Relaxed point defects in Ge4Te3Se (R3m)

Each is one defect in a periodic cell, named by the atoms that it adds and removes. Nearby atoms may have rearranged, and its site needn't be the most stable one. Unless it was free, the lattice is the bulk crystal's, which may come from another functional.

Cl in place of one Te atom (ClGe24Se6Te17, charge -1), relaxed in HSE06:
48
Lattice="0 -9.5102 -3.5949 0 0 10.7847 -12.3541 -2.3775 -3.5949" pbc="T T T"
Te -10.392 -10.634 -5.554
Ge -3.965 -9.723 -3.789
Ge -12.259 -9.762 -3.747
Ge -9.951 -6.021 -3.721
Ge -8.443 -9.484 -3.392
Ge -0.147 -9.485 -3.417
Ge -6.245 -5.913 -3.398
Se -8.193 -4.764 -2.285
Te -6.271 -8.279 -2.052
Te -10.459 -8.214 -2.108
Te -2.165 -8.192 -2.102
Te -4.129 -4.688 -2.039
Ge -8.14 -7.465 -0.252
Ge -5.852 -3.61 -0.222
Ge -9.944 -10.836 -0.114
Ge -10.431 -3.556 0.138
Ge -4.254 -7.054 0.207
Ge -2.131 -3.551 0.156
Se -8.143 -9.571 1.233
Se -4.052 -2.355 1.2
Te -6.4 -5.875 1.354
Te -8.304 -2.377 1.545
Te -0.032 -2.345 1.546
Te -12.291 -9.523 1.563
Te -4.149 -9.438 1.572
Te -10.283 -5.876 1.579
Te -2.22 -5.815 1.638
Ge -1.868 -0.923 3.175
Ge -4.23 -5.003 3.322
Ge -5.818 -8.366 3.485
Ge -2.107 -8.259 3.746
Ge -10.217 -8.351 3.772
Ge -6.191 -1.209 3.767
Ge -8.399 -4.692 3.858
Ge -0.343 -4.555 4.375
Cl -2.933 -3.311 4.499
Se -0.028 -0.017 4.81
Se -12.083 -7.179 4.918
Se -4.049 -7.098 4.861
Te -6.298 -10.596 5.083
Te -10.423 -3.469 5.118
Te -8.194 -7.089 5.21
Te -6.313 -3.476 5.26
Ge -1.455 -5.55 6.784
Ge -0.053 -3.002 6.77
Ge -8.233 -2.648 7.011
Ge -4.283 -2.28 7.415
Te -2.111 -1.05 8.773

Br in place of one Te atom (BrGe24Se6Te17, charge +1), loosely relaxed in r2SCAN+rVV10:
48
Lattice="0 -9.5102 -3.5949 0 0 10.7847 -12.3541 -2.3775 -3.5949" pbc="T T T"
Te -10.294 -10.657 -5.762
Ge -12.313 -9.676 -3.642
Ge -4.116 -9.706 -3.624
Ge -10.139 -5.901 -3.552
Ge -8.215 -9.545 -3.51
Ge -6.286 -5.927 -3.507
Ge -12.344 -2.379 -3.547
Se -8.233 -4.734 -2.251
Te -10.312 -8.26 -2.123
Te -6.168 -8.298 -2.125
Te -2.092 -8.256 -2.113
Te -4.152 -4.703 -2.086
Ge -12.231 -7.23 -0.09
Ge -10.166 -10.684 0.045
Ge -8.248 -7.36 -0.016
Ge -10.393 -3.545 0.047
Ge -6.304 -10.699 0.079
Ge -4.145 -7.173 0.076
Ge -6.039 -3.541 0.06
Ge -2.182 -3.539 0.051
Se -0.006 -9.477 1.285
Se -4.138 -2.358 1.341
Se -8.264 -9.519 1.354
Te -10.312 -5.923 1.411
Te -2.056 -5.913 1.418
Te -0.027 -2.337 1.446
Te -4.13 -9.513 1.458
Te -6.215 -5.895 1.481
Te -8.278 -2.36 1.484
Ge -4.223 -5.045 3.4
Ge -1.887 -1.027 3.493
Ge -6.06 -8.325 3.621
Ge -12.313 -4.883 3.581
Ge -10.422 -8.266 3.685
Ge -2.161 -8.3 3.657
Ge -8.222 -4.783 3.687
Br -2.061 -3.523 4.725
Se -4.154 -7.131 4.862
Te -0.021 -7.087 5.04
Te -6.146 -3.558 5.032
Te -10.347 -3.537 5.045
Te -6.215 -10.657 5.081
Te -8.256 -7.112 5.088
Ge -1.917 -5.868 7.245
Ge -8.201 -2.573 7.151
Ge -4.167 -2.329 7.316
Se -0.001 -4.699 8.559
Te -2.074 -1.118 8.676

Br in place of one Te atom (BrGe24Se6Te17, charge -1), loosely relaxed in r2SCAN+rVV10:
48
Lattice="0 -9.5102 -3.5949 0 0 10.7847 -12.3541 -2.3775 -3.5949" pbc="T T T"
Te -10.308 -10.727 -5.829
Ge -4.219 -9.795 -3.823
Ge -10.262 -6.073 -3.669
Ge -6.425 -5.977 -3.6
Ge -8.401 -9.525 -3.449
Se -8.347 -4.826 -2.379
Te -2.167 -8.172 -2.348
Te -4.265 -4.723 -2.186
Te -10.501 -8.322 -2.078
Te -6.299 -8.292 -2.129
Ge -0.21 -7.43 -0.419
Ge -8.207 -7.418 -0.152
Ge -5.936 -3.631 -0.136
Ge -2.094 -3.645 -0.12
Ge -12.302 -7.076 -0.005
Ge -10.055 -10.682 0.073
Ge -6.117 -10.631 0.069
Ge -4.148 -7.155 0.067
Ge -10.713 -3.285 0.544
Se -4.138 -2.415 1.134
Te -0.033 -2.444 1.243
Se -8.007 -9.441 1.348
Te -3.862 -9.505 1.384
Te -2.045 -5.935 1.36
Te -12.348 -9.345 1.488
Te -6.175 -5.858 1.46
Te -10.329 -5.804 1.519
Te -8.357 -2.345 1.56
Se -12.25 -2.407 2.432
Ge -4.149 -5.015 3.352
Ge -5.975 -8.336 3.493
Ge -10.449 -8.304 3.644
Ge -12.31 -4.86 3.558
Ge -2.135 -8.248 3.702
Ge -8.193 -4.758 3.695
Ge -0.988 -0.336 3.835
Se -4.169 -7.059 4.832
Br -2.084 -3.506 4.842
Se -12.35 -7.264 5.013
Te -8.195 -7.16 4.966
Te -6.313 -10.583 5.094
Te -10.291 -3.547 5.098
Te -6.099 -3.48 5.055
Ge -1.834 -5.776 7.065
Ge -8.295 -2.661 7.066
Ge -4.307 -2.327 7.32
Te -2.158 -1.067 8.697
Ge -0.07 -0.068 10.721

Br in place of one Te atom (BrGe24Se6Te17, charge -3), relaxed in r2SCAN+rVV10:
48
Lattice="0 -9.5102 -3.5949 0 0 10.7847 -12.3541 -2.3775 -3.5949" pbc="T T T"
Te -10.122 -10.549 -5.65
Ge -12.289 -9.657 -3.844
Ge -7.906 -9.636 -3.698
Ge -4.109 -9.8 -3.58
Ge -10.206 -5.873 -3.504
Se -8.193 -4.722 -2.311
Te -10.166 -8.295 -2.178
Te -6.149 -8.158 -2.076
Te -12.346 -4.628 -2.078
Te -2.034 -8.135 -2.02
Te -4.19 -4.615 -1.834
Se -0.139 -4.685 -1.411
Ge -12.016 -7.362 -0.353
Ge -8.252 -7.465 -0.206
Ge -10.537 -3.414 -0.184
Ge -3.98 -7.377 -0.023
Ge -2.228 -3.752 0.048
Ge -10.206 -10.787 0.075
Ge -6.051 -3.502 0.251
Se -8.316 -9.557 1.242
Te -10.18 -5.934 1.293
Te -4.199 -9.631 1.483
Te -2.028 -6.038 1.516
Te -8.274 -2.349 1.487
Se -4.209 -2.349 1.54
Te -6.239 -5.931 1.57
Ge -4.19 -5.163 3.234
Ge -11.62 -7.33 3.253
Ge -1.928 -0.828 3.33
Ge -6.392 -1.317 3.502
Ge -2.2 -8.493 3.58
Ge -6.05 -8.402 3.716
Ge -7.986 -4.847 3.664
Br -2.024 -3.602 4.416
Se -4.098 -7.196 4.793
Te -0.05 -7.142 4.888
Se -0.034 -0.047 4.854
Te -6.06 -3.539 5.078
Te -6.013 -10.65 5.233
Te -8.263 -7.115 5.159
Te -10.3 -3.5 5.244
Ge -0.857 -2.866 6.609
Ge -6.503 -6.017 7.024
Ge -8.272 -2.619 7.028
Ge -12.05 -2.36 7.244
Ge -3.315 -2.514 7.376
Ge -1.86 -5.195 7.591
Te -1.964 -0.926 9.11

Br in place of one Te atom (BrGe24Se6Te17, charge -2, atomic moments summing to 0.6 μB), relaxed in r2SCAN+rVV10:
48
Lattice="0 -9.5102 -3.5949 0 0 10.7847 -12.3541 -2.3775 -3.5949" pbc="T T T"
Te -10.274 -10.622 -5.887
Ge -4.239 -9.78 -3.777
Ge -10.239 -6.133 -3.682
Ge -6.394 -6.046 -3.613
Ge -8.368 -9.575 -3.49
Te -12.335 -4.881 -2.395
Se -8.309 -4.834 -2.392
Te -2.152 -8.217 -2.277
Te -10.501 -8.395 -2.132
Te -6.295 -8.331 -2.108
Te -4.235 -4.735 -2.141
Se -12.275 -11.811 -1.063
Ge -0.081 -7.463 -0.455
Ge -10.604 -3.676 -0.228
Ge -2.26 -3.743 -0.115
Ge -8.24 -7.334 -0.012
Ge -12.311 -7.145 -0.038
Ge -6.092 -3.6 -0.045
Ge -10.108 -10.707 0.065
Ge -4.155 -7.227 0.09
Ge -6.192 -10.532 0.19
Se -4.212 -2.419 1.159
Te -2.047 -6.028 1.325
Te -10.396 -5.822 1.429
Te -8.487 -2.441 1.368
Te -3.989 -9.5 1.509
Se -8.069 -9.347 1.482
Te -6.208 -5.856 1.526
Te -12.312 -9.365 1.55
Ge -5.938 -8.319 3.5
Ge -4.164 -5.04 3.464
Ge -10.454 -8.234 3.607
Ge -12.296 -4.765 3.58
Ge -2.001 -8.333 3.672
Ge -8.134 -4.748 3.694
Ge -0.539 -0.376 3.874
Br -2.043 -3.513 4.827
Se -4.219 -7.026 4.927
Se -12.327 -7.25 5.022
Te -8.163 -7.119 4.988
Te -6.238 -10.618 5.058
Te -10.276 -3.532 5.148
Te -6.094 -3.478 5.078
Ge -1.889 -5.84 7.126
Ge -8.243 -2.684 7.071
Ge -4.23 -2.369 7.333
Te -2.113 -1.108 8.758
Ge -0.027 -0.084 10.742

Br in place of one Te atom (BrGe24Se6Te17, atomic moments summing to 0.6 μB), relaxed in r2SCAN+rVV10:
48
Lattice="0 -9.5102 -3.5949 0 0 10.7847 -12.3541 -2.3775 -3.5949" pbc="T T T"
Te -10.236 -10.661 -5.717
Ge -4.137 -9.697 -3.595
Ge -8.24 -9.593 -3.523
Ge 0.001 -9.492 -3.547
Ge -10.13 -5.897 -3.505
Ge -6.258 -5.899 -3.455
Se -8.174 -4.707 -2.221
Te -10.344 -8.301 -2.147
Te -6.21 -8.27 -2.118
Te -2.088 -8.183 -2.14
Te -12.329 -4.677 -2.143
Te -4.058 -4.63 -2.04
Ge -12.295 -7.308 -0.199
Ge -0.032 -7.371 -0.101
Ge -8.387 -7.374 -0.028
Ge -4.23 -7.216 0.027
Ge -10.209 -10.719 0.122
Ge -6.358 -10.689 0.056
Ge -10.466 -3.61 0.064
Ge -2.192 -3.576 0.089
Ge -6.075 -3.545 0.062
Se -8.321 -9.504 1.383
Te -4.162 -9.543 1.399
Te -10.483 -5.972 1.434
Te -2.109 -5.971 1.385
Te -6.317 -5.933 1.434
Se -4.154 -2.353 1.358
Te -8.286 -2.383 1.499
Ge -4.227 -5.047 3.287
Ge -1.956 -0.924 3.314
Ge -5.988 -8.295 3.651
Ge -2.101 -8.312 3.651
Ge -8.235 -4.735 3.714
Ge -10.264 -8.233 3.846
Br -2.213 -3.585 4.489
Se -4.074 -7.085 4.836
Se -0.057 -0.019 4.852
Te -6.148 -3.545 5.009
Te -6.196 -10.617 5.121
Te -0.051 -7.068 5.063
Te -10.354 -3.545 5.128
Te -8.113 -7.06 5.161
Se -12.106 -7.094 5.33
Ge -8.254 -2.599 7.101
Ge -1.682 -5.275 7.292
Ge -0.259 -2.849 7.261
Ge -4.117 -2.28 7.394
Te -2.052 -1.077 8.78

Br in place of one Te atom (BrGe24Se6Te17, charge +1), relaxed in HSE06:
48
Lattice="0 -9.5102 -3.5949 0 0 10.7847 -12.3541 -2.3775 -3.5949" pbc="T T T"
Te -10.369 -10.598 -5.621
Ge -4.028 -9.759 -3.754
Ge -12.217 -9.736 -3.783
Ge -9.959 -5.999 -3.744
Ge -8.344 -9.478 -3.367
Ge -0.11 -9.442 -3.416
Ge -6.266 -5.919 -3.419
Se -12.318 -11.87 -2.391
Se -8.196 -4.753 -2.323
Te -10.406 -8.207 -2.104
Te -2.172 -8.191 -2.109
Te -6.251 -8.24 -1.976
Te -4.169 -4.698 -2.019
Ge -8.157 -7.434 -0.161
Ge -10.012 -10.782 -0.142
Ge -5.868 -3.625 -0.136
Ge -10.38 -3.544 0.119
Ge -2.176 -3.542 0.119
Ge -6.287 -10.708 0.153
Ge -4.277 -7.135 0.198
Se -8.229 -9.547 1.264
Se -4.09 -2.375 1.263
Te -4.176 -9.517 1.539
Te -2.146 -5.885 1.522
Te -6.313 -5.845 1.472
Te -0.046 -2.307 1.493
Te -10.416 -5.87 1.556
Te -8.311 -2.344 1.561
Ge -4.133 -5.108 3.249
Ge -1.73 -1.095 3.301
Ge -5.89 -8.427 3.413
Ge -12.216 -4.949 3.447
Ge -0.012 -4.78 3.617
Ge -2.151 -8.298 3.729
Ge -10.387 -8.259 3.751
Ge -8.34 -4.726 3.82
Br -2.107 -3.464 4.739
Se -4.124 -7.152 4.776
Se -12.305 -7.099 4.875
Te -6.297 -10.612 5.06
Te -0.082 -7.045 5.137
Te -10.427 -3.493 5.053
Te -8.263 -7.101 5.166
Te -6.239 -3.513 5.183
Ge -8.102 -2.645 7.012
Ge -1.762 -5.952 7.079
Ge -4.243 -2.309 7.423
Te -2.144 -1.063 8.81

Br in place of one Te atom (BrGe24Se6Te17, atomic moments summing to 0.6 μB), relaxed in HSE06:
48
Lattice="0 -9.5102 -3.5949 0 0 10.7847 -12.3541 -2.3775 -3.5949" pbc="T T T"
Te -10.29 -10.637 -5.597
Ge -12.255 -9.773 -3.823
Ge -4.033 -9.742 -3.678
Ge -9.905 -5.986 -3.688
Ge -8.411 -9.563 -3.382
Ge -0.124 -9.421 -3.435
Ge -6.243 -5.899 -3.381
Se -8.141 -4.703 -2.278
Te -10.413 -8.218 -2.112
Te -2.157 -8.133 -2.081
Te -6.314 -8.239 -1.989
Te -4.13 -4.648 -1.981
Ge -8.234 -7.456 -0.162
Ge -10.059 -10.82 -0.06
Ge -5.878 -3.625 -0.118
Ge -6.321 -10.72 0.135
Ge -4.337 -7.172 0.13
Ge -10.469 -3.605 0.138
Ge -2.158 -3.555 0.113
Se -8.26 -9.562 1.282
Se -4.076 -2.384 1.287
Te -6.376 -5.871 1.435
Te -0.029 -2.292 1.444
Te -4.198 -9.527 1.501
Te -2.178 -5.935 1.457
Te -10.621 -5.904 1.586
Te -8.383 -2.393 1.589
Ge -1.845 -0.975 3.137
Ge -4.158 -5.095 3.165
Ge -5.873 -8.417 3.434
Ge -0.068 -4.823 3.522
Ge -2.073 -8.238 3.774
Ge -10.216 -8.261 3.868
Ge -8.358 -4.705 3.851
Br -2.288 -3.533 4.509
Se -4.101 -7.117 4.729
Se -0.048 -0.017 4.743
Te -6.244 -10.597 5.093
Te -10.423 -3.485 5.149
Se -12.025 -7.156 5.211
Te -8.129 -7.061 5.238
Te -0.122 -6.925 5.218
Te -6.232 -3.519 5.163
Ge -8.162 -2.65 6.967
Ge -1.522 -5.385 7.137
Ge -0.179 -2.948 7.096
Ge -4.193 -2.26 7.464
Te -2.118 -0.987 8.903

Br in place of one Te atom (BrGe24Se6Te17, charge -1), relaxed in HSE06:
48
Lattice="0 -9.5102 -3.5949 0 0 10.7847 -12.3541 -2.3775 -3.5949" pbc="T T T"
Te -10.294 -10.657 -5.801
Ge -12.294 -9.803 -4.131
Ge -4.105 -9.811 -3.878
Ge -10.166 -6.094 -3.77
Ge -6.384 -6.006 -3.575
Ge -8.459 -9.494 -3.46
Se -8.283 -4.839 -2.439
Te -2.202 -8.202 -2.282
Te -10.538 -8.332 -2.168
Te -4.266 -4.745 -2.156
Te -6.333 -8.286 -2.065
Ge -8.201 -7.444 -0.244
Ge -5.903 -3.64 -0.236
Ge -2.091 -3.627 -0.061
Ge -10.088 -10.735 0.003
Ge -0.098 -0.048 0.014
Ge -4.173 -7.129 0.13
Ge -6.221 -10.609 0.157
Ge -10.725 -3.261 0.641
Se -4.115 -2.435 1.086
Te -0.02 -2.445 1.238
Se -8.09 -9.428 1.325
Te -6.246 -5.841 1.416
Te -4.01 -9.49 1.475
Te -2.064 -5.915 1.464
Te -10.4 -5.771 1.639
Te -8.406 -2.327 1.566
Se -12.312 -2.421 2.46
Ge -4.117 -5.079 3.186
Ge -5.861 -8.391 3.324
Ge -12.258 -4.919 3.588
Ge -10.438 -8.229 3.667
Ge -2.138 -8.219 3.715
Ge -0.055 -4.641 3.662
Ge -0.794 -0.312 3.715
Ge -8.297 -4.758 3.76
Se -4.205 -7.062 4.748
Br -2.078 -3.518 4.869
Te -6.27 -10.561 5.024
Te -8.244 -7.145 5.017
Se -12.339 -7.291 5.057
Te -0.061 -6.968 5.094
Te -10.331 -3.514 5.147
Te -6.176 -3.472 5.143
Ge -8.131 -2.712 6.967
Ge -1.806 -5.861 7.101
Ge -4.3 -2.341 7.341
Te -2.145 -1.034 8.748

Br in place of one Te atom (BrGe24Se6Te17, charge -2, atomic moments summing to 0.6 μB), relaxed in HSE06:
48
Lattice="0 -9.5102 -3.5949 0 0 10.7847 -12.3541 -2.3775 -3.5949" pbc="T T T"
Te -10.311 -10.583 -5.845
Ge -12.334 -9.869 -4.114
Ge -4.111 -9.8 -3.833
Ge -10.173 -6.136 -3.783
Ge -8.515 -9.553 -3.458
Ge -6.396 -6.049 -3.541
Te -12.343 -4.841 -2.412
Se -8.288 -4.846 -2.409
Te -2.168 -8.177 -2.254
Te -10.581 -8.346 -2.17
Te -4.268 -4.756 -2.118
Te -6.376 -8.325 -2.025
Se -12.302 -11.804 -1.054
Ge -5.928 -3.657 -0.203
Ge -10.07 -10.814 -0.114
Ge -8.193 -7.458 -0.135
Ge -10.517 -3.664 -0.111
Ge -2.151 -3.684 -0.05
Ge -0.097 -0.028 0.01
Ge -4.204 -7.183 0.14
Ge -6.168 -10.591 0.216
Se -4.123 -2.448 1.103
Se -8.028 -9.435 1.404
Te -8.543 -2.433 1.426
Te -2.111 -5.956 1.474
Te -6.263 -5.862 1.451
Te -4.002 -9.491 1.561
Te -10.476 -5.772 1.568
Ge -4.133 -5.103 3.274
Ge -5.868 -8.391 3.363
Ge -12.232 -4.793 3.557
Ge -10.417 -8.207 3.654
Ge -2.029 -8.246 3.726
Ge -0.08 -4.666 3.67
Ge -8.245 -4.769 3.779
Ge -0.45 -0.393 3.845
Se -4.226 -7.049 4.808
Br -2.121 -3.519 4.855
Se -12.309 -7.251 5.013
Te -8.205 -7.144 5.028
Te -6.253 -10.584 5.061
Te -0.007 -6.951 5.164
Te -10.292 -3.512 5.161
Te -6.153 -3.487 5.173
Ge -8.108 -2.718 7.01
Ge -1.803 -5.873 7.08
Ge -4.286 -2.363 7.382
Te -2.153 -1.042 8.792

Br in place of one Te atom (BrGe24Se6Te17, charge -3), relaxed in HSE06:
48
Lattice="0 -9.5102 -3.5949 0 0 10.7847 -12.3541 -2.3775 -3.5949" pbc="T T T"
Ge -12.064 -11.819 -7.062
Te -10.161 -10.536 -5.565
Ge -12.31 -9.686 -3.877
Ge -7.879 -9.648 -3.703
Ge -4.132 -9.829 -3.577
Ge -10.142 -5.888 -3.561
Se -8.191 -4.734 -2.344
Te -10.165 -8.275 -2.163
Te -6.144 -8.183 -2.08
Te -12.352 -4.624 -2.088
Te -2.047 -8.106 -1.976
Te -4.179 -4.62 -1.844
Se -0.14 -4.719 -1.393
Ge -8.267 -7.478 -0.281
Ge -12 -7.3 -0.35
Ge -10.529 -3.412 -0.191
Ge -10.21 -10.812 0.025
Ge -4.009 -7.322 0.013
Ge -2.207 -3.747 0.02
Ge -6.053 -3.555 0.269
Se -8.339 -9.574 1.17
Te -10.164 -5.93 1.29
Te -4.242 -9.628 1.471
Te -2.066 -6.005 1.529
Te -8.274 -2.37 1.46
Se -4.238 -2.385 1.527
Te -6.283 -5.93 1.646
Ge -11.662 -7.299 3.222
Ge -4.158 -5.176 3.187
Ge -1.888 -0.861 3.289
Ge -6.391 -1.288 3.508
Ge -2.115 -8.538 3.588
Ge -5.95 -8.44 3.634
Ge -8.021 -4.827 3.732
Br -2.045 -3.561 4.45
Se -4.054 -7.241 4.724
Te -0.042 -7.145 4.84
Se -0.056 -0.076 4.845
Te -6.126 -3.487 5.138
Te -8.274 -7.109 5.202
Te -5.98 -10.637 5.266
Te -10.315 -3.457 5.302
Ge -0.87 -2.833 6.634
Ge -6.497 -6.038 7.017
Ge -8.237 -2.645 6.951
Ge -3.3 -2.491 7.419
Ge -1.87 -5.204 7.621
Te -1.954 -0.914 9.167

Fe in place of one Ge atom (FeGe23Se6Te18, atomic moments summing to 3.7 μB), relaxed in r2SCAN+rVV10:
48
Lattice="0 -9.5102 -3.5949 0 0 10.7847 -12.3541 -2.3775 -3.5949" pbc="T T T"
Te -10.275 -10.685 -5.742
Ge -4.179 -9.659 -3.62
Ge -8.313 -9.552 -3.58
Ge -10.104 -5.901 -3.526
Ge -12.337 -2.406 -3.549
Ge -6.244 -5.879 -3.428
Te -10.372 -8.308 -2.21
Te -6.218 -8.296 -2.179
Te -2.081 -8.256 -2.183
Se -8.186 -4.719 -2.194
Te -3.917 -4.597 -1.935
Ge -0.086 -7.351 -0.053
Ge -8.274 -7.332 -0.024
Ge -4.169 -7.195 0.026
Ge -10.409 -3.54 0.047
Ge -6.3 -10.674 0.067
Ge -10.155 -10.642 0.073
Ge -6.06 -3.5 0.077
Fe -2.333 -3.45 0.111
Te -0.093 -2.456 1.295
Se -8.255 -9.501 1.38
Te -4.149 -9.516 1.434
Te -10.287 -5.916 1.437
Te -6.245 -5.912 1.396
Te -2.08 -5.891 1.356
Se -4.164 -2.289 1.357
Te -8.302 -2.367 1.46
Ge -4.123 -4.953 3.494
Ge -6 -8.288 3.609
Ge -2.107 -8.247 3.592
Ge -12.341 -4.909 3.555
Ge -8.252 -4.788 3.65
Ge -0.004 -4.751 3.625
Ge -1.953 -1.202 3.562
Ge -10.289 -8.289 3.697
Se -12.254 -7.119 4.921
Se -4.085 -7.133 4.87
Se -0.046 -0.023 4.889
Te -6.182 -10.66 5
Te -6.167 -3.553 5.01
Te -10.346 -3.528 5.021
Te -2.107 -3.547 4.969
Te -8.161 -7.083 5.145
Te -0.012 -7.083 5.083
Ge -8.216 -2.549 7.175
Ge -4.108 -2.411 7.234
Ge -1.824 -5.869 7.255
Te -2.053 -1.223 8.67

Fe in place of one Ge atom (FeGe23Se6Te18, charge +2, atomic moments summing to 3.7 μB), loosely relaxed in r2SCAN+rVV10:
48
Lattice="0 -9.5102 -3.5949 0 0 10.7847 -12.3541 -2.3775 -3.5949" pbc="T T T"
Te -10.272 -10.704 -5.753
Ge -4.165 -9.673 -3.648
Ge -8.269 -9.587 -3.551
Ge -10.237 -5.933 -3.546
Ge -6.453 -5.942 -3.488
Ge -12.328 -2.409 -3.533
Te -10.379 -8.337 -2.206
Te -6.222 -8.317 -2.193
Te -2.083 -8.287 -2.215
Se -8.339 -4.769 -2.213
Te -3.807 -4.624 -1.943
Ge -8.264 -7.295 -0.03
Ge -0.056 -7.348 -0.03
Ge -4.168 -7.177 0.019
Ge -12.32 -7.114 0.036
Fe -2.319 -3.425 -0.001
Ge -10.162 -10.619 0.067
Ge -6.372 -10.638 0.084
Ge -10.453 -3.541 0.066
Ge -6.007 -3.503 0.062
Se -0.053 -9.511 1.332
Te -0.148 -2.447 1.297
Se -4.125 -2.315 1.309
Te -4.169 -9.481 1.447
Se -8.27 -9.444 1.384
Te -10.281 -5.9 1.432
Te -6.215 -5.917 1.386
Te -2.095 -5.844 1.36
Te -8.244 -2.407 1.448
Te -12.319 -9.455 1.471
Ge -4.112 -4.911 3.533
Ge -5.976 -8.274 3.645
Ge -2.135 -8.228 3.591
Ge -12.305 -4.952 3.57
Ge -8.227 -4.759 3.65
Ge -1.982 -1.172 3.602
Ge -10.294 -8.329 3.696
Se -4.052 -7.101 4.892
Te -6.198 -10.67 4.997
Se -12.19 -7.129 4.957
Te -10.319 -3.511 5.013
Te -6.171 -3.534 4.987
Te -2.096 -3.536 4.985
Te -8.105 -7.048 5.168
Ge -8.247 -2.605 7.181
Ge -1.781 -5.881 7.304
Ge -4.092 -2.441 7.25
Te -2.047 -1.213 8.665

Fe in place of one Ge atom (FeGe23Se6Te18, charge -2, atomic moments summing to 2.1 μB), loosely relaxed in r2SCAN+rVV10:
48
Lattice="0 -9.5102 -3.5949 0 0 10.7847 -12.3541 -2.3775 -3.5949" pbc="T T T"
Te -10.266 -10.782 -5.931
Ge -8.409 -9.675 -3.843
Ge -4.194 -9.666 -3.769
Ge -10.245 -5.929 -3.7
Ge -6.325 -6.005 -3.648
Te -10.377 -8.389 -2.359
Se -8.303 -4.808 -2.374
Te -6.279 -8.355 -2.288
Te -2.101 -8.396 -2.337
Te -4.212 -4.728 -2.155
Fe -12.347 -2.412 -1.116
Ge -3.945 -7.285 -0.294
Ge -12.331 -7.019 -0.209
Ge -8.094 -7.203 -0.083
Ge -6.042 -3.59 -0.112
Ge -2.153 -3.51 -0.116
Ge -6.204 -10.531 0.086
Ge -10.186 -10.64 0.186
Ge -0.01 -7.683 0.357
Ge -10.8 -3.227 0.47
Te -2.017 -6.019 1.201
Se -4.185 -2.359 1.152
Te -6.094 -5.893 1.328
Te -10.309 -5.832 1.308
Te -0.027 -2.424 1.281
Se -8.059 -9.312 1.407
Te -8.399 -2.335 1.399
Te -3.95 -9.43 1.471
Te -12.345 -9.391 1.564
Se -0.007 -9.292 2.43
Ge -4.151 -4.882 3.485
Ge -8.204 -4.787 3.481
Ge -10.406 -8.344 3.598
Ge -6.082 -8.222 3.551
Ge -12.339 -4.98 3.581
Ge -2.121 -8.29 3.831
Ge -1.509 -0.847 4.086
Te -6.202 -10.657 4.852
Te -6.161 -3.494 4.899
Te -2.025 -3.454 4.883
Se -12.34 -7.198 4.957
Te -8.217 -7.082 4.991
Se -4.22 -6.947 4.952
Te -10.253 -3.612 4.983
Ge -8.257 -2.627 7.068
Ge -1.933 -5.95 7.209
Ge -4.086 -2.426 7.151
Te -2.074 -1.25 8.642

Fe in place of one Ge atom (FeGe23Se6Te18, charge -3, atomic moments summing to 1.5 μB), relaxed in r2SCAN+rVV10:
48
Lattice="0 -9.5102 -3.5949 0 0 10.7847 -12.3541 -2.3775 -3.5949" pbc="T T T"
Te -10.28 -10.786 -5.984
Fe -12.326 -11.879 -4.714
Ge -8.454 -9.667 -3.832
Ge -4.165 -9.659 -3.764
Ge -10.215 -5.916 -3.679
Ge -6.31 -6.005 -3.614
Te -10.403 -8.37 -2.324
Te -6.296 -8.382 -2.279
Te -2.105 -8.378 -2.325
Se -8.282 -4.806 -2.342
Te -4.191 -4.733 -2.123
Se -12.267 -11.596 -1.136
Ge -3.993 -7.302 -0.29
Ge -5.981 -3.602 -0.152
Ge -8.119 -7.199 -0.071
Ge -2.123 -3.513 -0.123
Ge -10.153 -10.657 0.209
Ge -6.177 -10.485 0.158
Ge -0.02 -7.666 0.366
Ge -10.798 -3.188 0.472
Se -4.14 -2.363 1.143
Te -2.07 -6.022 1.196
Te -6.113 -5.9 1.302
Te -10.358 -5.83 1.311
Te -0.01 -2.408 1.303
Te -8.401 -2.329 1.4
Te -3.999 -9.433 1.523
Se -8.028 -9.263 1.49
Te -12.337 -9.393 1.599
Ge -0.019 -4.652 3.408
Ge -6.073 -8.275 3.496
Ge -12.346 -4.984 3.532
Ge -4.126 -4.926 3.523
Ge -8.233 -4.795 3.493
Ge -10.359 -8.344 3.589
Ge -2.108 -8.253 3.833
Ge -1.405 -0.809 4.098
Te -6.223 -10.679 4.85
Se -12.336 -7.188 4.922
Te -6.204 -3.513 4.905
Te -2.113 -3.517 4.88
Te -8.192 -7.083 5.012
Se -4.207 -6.991 4.967
Te -10.3 -3.64 4.986
Ge -8.226 -2.626 7.067
Ge -4.102 -2.44 7.117
Ge -1.911 -5.935 7.153
Te -2.103 -1.232 8.595

Fe in place of one Ge atom (FeGe23Se6Te18, charge -1, atomic moments summing to 3 μB), relaxed in r2SCAN+rVV10:
48
Lattice="0 -9.5102 -3.5949 0 0 10.7847 -12.3541 -2.3775 -3.5949" pbc="T T T"
Te -10.315 -10.71 -5.757
Ge -4.082 -9.553 -3.553
Ge -10.286 -5.904 -3.57
Ge -8.297 -9.571 -3.527
Ge -6.454 -5.913 -3.526
Se -8.349 -4.74 -2.288
Se -12.299 -11.821 -2.196
Te -6.249 -8.271 -2.18
Te -2.04 -8.225 -2.184
Te -10.345 -8.25 -2.139
Te -3.784 -4.646 -1.984
Ge -10.181 -10.734 -0.087
Ge -8.281 -7.321 -0.032
Ge -0.013 -7.3 0.035
Ge -0.031 -0.071 0.013
Ge -6.371 -10.693 0.057
Ge -4.185 -7.203 0.088
Ge -5.401 -3.478 0.121
Ge -10.344 -3.445 0.135
Fe -2.715 -3.534 0.225
Te -0.259 -2.486 1.24
Se -8.32 -9.51 1.301
Te -12.331 -9.451 1.422
Te -10.299 -5.876 1.429
Te -6.214 -5.893 1.382
Te -2.086 -5.892 1.385
Te -4.166 -9.535 1.486
Te -8.198 -2.355 1.491
Se -3.978 -2.003 1.67
Ge -4.144 -5.016 3.47
Ge -12.336 -4.923 3.524
Ge -5.998 -8.354 3.597
Ge -2.143 -8.297 3.558
Ge -8.247 -4.804 3.648
Ge -0.013 -4.736 3.588
Ge -1.936 -1.213 3.592
Ge -10.283 -8.341 3.665
Se -12.221 -7.154 4.848
Se -4.101 -7.172 4.863
Te -2.147 -3.566 4.939
Te -6.179 -3.557 4.982
Te -10.344 -3.538 4.99
Te -8.151 -7.088 5.159
Ge -8.269 -2.539 7.126
Ge -1.763 -5.897 7.157
Ge -4.128 -2.397 7.269
Te -6.232 -1.218 8.639
Te -2.064 -1.182 8.655
